Relaxed structures from a DFT study of one Se atom on free-standing monolayer h-BN with a divacancy

They can include metastable forms, forms that only their symmetry keeps from distorting, and reference structures, such as a clean host or a free molecule. Many lattices were held, and may come from another functional. Learned potentials proposed many of the starting structures, and made any amorphous part.

A sheet (35 B, 35 N and 1 Se atoms), relaxed in r2SCAN+rVV10:
71
Lattice="14.9898 0 0 -7.4949 12.9816 0 0 0 14" pbc="T T F"
N 3.141 3.999 6.448
B 4.391 4.697 6.436
N 4.372 6.13 6.389
N 1.863 6.151 6.438
B 5.622 6.829 6.444
B 3.115 6.855 6.409
N 3.099 8.291 6.447
N 5.639 3.965 6.511
B 1.88 4.717 6.475
N 6.88 6.115 6.517
B 0.608 6.867 6.543
N 5.602 8.261 6.465
B 4.349 8.993 6.492
B 5.645 2.528 6.622
B 3.164 2.577 6.582
N 0.637 4.017 6.59
B 6.892 4.675 6.56
N -0.638 6.151 6.634
B 8.127 6.828 6.629
N 0.598 8.309 6.582
B 1.852 9.02 6.55
B 6.844 8.951 6.601
N 4.334 10.42 6.613
N 1.849 10.458 6.646
N 4.387 1.82 6.663
N 6.887 1.803 6.712
N 1.92 1.891 6.703
B 8.148 2.513 6.737
B 0.646 2.593 6.75
N 8.14 3.954 6.676
B -0.624 4.707 6.677
B 9.392 4.668 6.738
N 9.377 6.115 6.715
B -1.887 6.866 6.724
N 8.112 8.272 6.675
B -0.65 9.029 6.703
N 6.816 10.371 6.728
B 0.605 11.182 6.731
B 3.106 11.168 6.694
B 9.39 0.348 6.813
B 4.358 0.387 6.824
B 6.871 0.363 6.772
N 9.397 1.791 6.83
N 10.642 3.948 6.827
N -1.848 3.957 6.813
B 11.888 4.675 6.806
N -3.123 6.129 6.773
B 10.615 6.848 6.773
N -4.395 8.302 6.825
N -1.903 8.314 6.758
B -3.153 9.035 6.84
B 9.339 9.013 6.831
N -0.657 10.471 6.761
B 5.572 11.123 6.772
B -1.907 11.194 6.84
N -1.893 12.636 6.823
N 0.625 12.621 6.778
N 3.144 12.603 6.825
B 10.662 2.498 6.885
B 13.177 2.491 6.942
N -3.175 10.487 6.905
B 11.925 0.324 6.951
B 1.906 0.531 7.013
N 11.915 1.775 6.986
N -0.525 1.857 6.978
N -5.686 10.473 6.995
B 7.989 11.065 7.026
B -4.43 11.212 6.992
N 5.623 12.507 6.993
N -4.419 12.669 6.988
Se -7.436 12.95 7.611

A sheet (35 B, 35 N and 1 Se atoms), relaxed in r2SCAN+rVV10:
71
Lattice="14.9898 0 0 -7.4949 12.9816 0 0 0 14" pbc="T T F"
N -1.853 8.275 6.036
N 0.646 8.281 6.046
B -3.1 8.996 6.032
B -0.603 9.002 6.035
N -3.085 10.435 6.014
N -0.599 10.447 6.036
B -4.321 11.148 6.039
B -1.846 11.167 6.033
B 1.785 0.141 6.148
B 4.363 0.339 6.083
B 6.865 0.358 6.111
N 4.343 1.775 6.115
N 6.852 1.802 6.146
B 5.594 2.515 6.131
N 3.094 3.908 6.147
N 5.603 3.961 6.143
B 1.861 4.652 6.13
B 4.348 4.666 6.132
N -3.125 6.129 6.127
N -0.617 6.107 6.108
N 1.88 6.106 6.082
N 4.375 6.128 6.117
N 6.866 6.148 6.143
N 9.36 6.145 6.144
B -1.864 6.834 6.087
B 0.635 6.833 6.072
B 3.129 6.848 6.089
B 5.627 6.883 6.133
B 8.114 6.878 6.131
B 10.617 6.856 6.109
N -4.361 8.297 6.062
N 3.147 8.3 6.084
N 5.657 8.347 6.148
N 8.128 8.332 6.116
B 1.894 9.014 6.074
B 4.396 9.044 6.133
B 9.383 9.033 6.083
N -5.587 10.475 6.069
N 1.897 10.461 6.112
B 0.644 11.178 6.091
B 8.265 11.365 6.148
N -4.371 12.582 6.07
N -1.872 12.609 6.063
N 0.624 12.623 6.131
N 1.791 1.651 6.247
B 3.06 2.437 6.163
B 8.099 2.532 6.217
N 0.614 3.92 6.21
N 8.1 3.977 6.204
B -0.628 4.664 6.218
B 6.852 4.698 6.16
B 9.352 4.7 6.215
B 11.851 4.693 6.247
B 6.914 9.113 6.164
N 4.406 10.489 6.214
N 6.96 10.604 6.25
B 3.141 11.192 6.223
B 9.355 0.371 6.251
N 9.349 1.813 6.312
N -1.894 3.97 6.322
N 10.599 3.977 6.309
N 3.108 12.636 6.327
B 0.606 2.473 6.436
B 10.594 2.537 6.435
B 5.656 11.219 6.441
B 11.808 0.37 6.659
N 11.831 1.823 6.682
B 13.078 2.569 6.654
N -0.644 1.932 6.903
N 5.497 12.57 6.913
Se 14.214 0.45 7.986
